Relaxed point defects in Ti6Ga2O (Fm-3m)

Each is one defect in a periodic cell, named by the atoms that it adds and removes. Nearby atoms may have rearranged, and its site needn't be the most stable one. Unless it was free, the lattice is the bulk crystal's, which may come from another functional.

One Ti vacancy (Ga26O13Ti77, charge -4), relaxed in r2SCAN:
116
Lattice="12.1361 0 -4.0454 4.0454 -12.1361 0 0 4.0454 -12.1361" pbc="T T T"
Ti 12.118 -8.086 -14.237
Ga 14.175 -6.077 -14.179
Ga 10.12 -2.015 -14.169
Ti 12.15 0.02 -14.246
Ga 10.129 2.042 -14.176
Ga 10.077 -6.076 -14.15
Ti 12.14 -4.062 -14.086
Ti 8.099 0.013 -14.089
Ti 14.247 -8.084 -12.173
Ti 14.081 -4.062 -12.156
Ti 12.132 -2.106 -12.152
Ti 12.143 2.116 -12.154
Ti 9.983 -8.088 -12.135
O 12.117 -8.094 -12.142
Ti 8.011 -6.144 -12.139
Ti 4.136 -6.016 -12.143
Ti 12.139 -5.997 -12.148
Ti 5.994 -3.996 -12.136
O 8.089 -4.036 -12.141
Ti 10.192 -4.045 -12.145
Ti 4.041 -2.097 -12.142
Ti 8.105 -1.927 -12.143
Ti 1.944 -0.036 -12.144
O 4.042 0.01 -12.138
Ti 6.144 0.009 -12.139
Ti 10.036 0.004 -12.143
O 12.14 0.005 -12.143
Ti 8.09 1.944 -12.141
Ti 3.965 2.116 -12.133
Ti 8.017 -8.083 -10.2
Ti 4.055 -4.053 -10.197
Ti 12.139 -4.054 -10.206
Ti 8.106 0.015 -10.191
Ti 4.129 -8.093 -10.078
Ga 6.085 -6.051 -10.102
Ga 10.085 -6.074 -10.127
Ga 14.159 -6.076 -10.124
Ga 2.023 -2.026 -10.113
Ga 6.071 -2.012 -10.113
Ga 10.12 -2.024 -10.116
Ga 2.039 2.019 -10.108
Ga 6.039 2.034 -10.124
Ga 10.116 2.028 -10.118
Ti 12.137 -8.097 -10.045
Ti 8.09 -4.037 -10.042
Ti 4.027 0.003 -10.04
Ti 12.126 0 -10.041
Ti 12.149 -10.028 -8.097
Ti 5.994 -8.088 -8.052
O 8.087 -8.087 -8.096
Ti 10.187 -8.098 -8.098
Ti 14.083 -8.095 -8.091
Ti 12.131 -6.16 -8.097
Ti 4.05 -6.149 -8.111
Ti 8.105 -5.983 -8.089
O 12.141 -4.05 -8.102
O 4.046 -4.042 -8.097
Ti 6.15 -4.03 -8.075
Ti 10.041 -4.039 -8.096
Ti 8.101 -2.098 -8.094
Ti 4.059 -1.937 -8.09
Ti 12.149 -1.941 -8.081
Ti 2.107 -0.017 -8.07
Ti 5.985 0.015 -8.103
O 8.098 0.005 -8.088
Ti 10.213 -0.002 -8.066
Ti 4.032 1.947 -8.089
Ti 4.041 -8.084 -6.152
Ti 12.136 -8.101 -6.151
Ga 6.067 -10.111 -6.069
Ga 10.111 -10.112 -6.071
Ga 14.18 -10.127 -6.056
Ga 6.077 -6.053 -6.077
Ga 10.123 -6.067 -6.071
Ga 14.16 -6.071 -6.076
Ti 8.118 -4.03 -6.149
Ga 2.02 -2.028 -6.076
Ga 6.072 -2.019 -6.065
Ga 10.134 -2.003 -6.06
Ti 4.067 0.003 -6.142
Ti 12.227 0.006 -6.105
Ti 8.116 -8.089 -5.99
Ti 4.05 -4.051 -5.998
Ti 12.137 -4.041 -5.995
Ti 8.072 0.008 -5.986
Ti 6.153 -8.063 -4.076
O 12.143 -8.094 -4.05
Ti 4.055 -5.984 -4.051
Ti 2.105 -4.065 -4.067
O 8.095 -4.032 -4.052
Ti 10.213 -4.006 -4.052
Ti 4.024 -2.102 -4.059
Ti 12.224 -2.058 -4.052
Ti 1.941 -0.002 -4.088
O 16.166 -12.128 -4.046
Ti 4.048 -10.197 -4.033
Ti 12.124 -10.2 -4.043
Ti 8.087 -10.034 -4.044
O 4.05 -8.09 -4.049
Ti 10.033 -8.099 -4.041
Ti 14.258 -8.113 -4.048
Ti 8.109 -6.136 -4.05
Ti 12.141 -5.987 -4.047
Ti 5.982 -4.035 -4.043
Ti 8.081 -1.928 -4.041
O 4.032 0 -4.034
Ti 6.13 0.005 -4.039
Ti 10.019 0.004 -4.045
Ti 8.087 -8.068 -2.104
Ti 4.031 -4.042 -2.102
Ga 6.089 -10.087 -2.041
Ga 6.07 -6.057 -2.029
Ga 2.034 -2.033 -2.036
Ga 6.031 -2.01 -2.016
Ti 4.055 -8.098 -1.946
Ti 3.955 0 -1.928
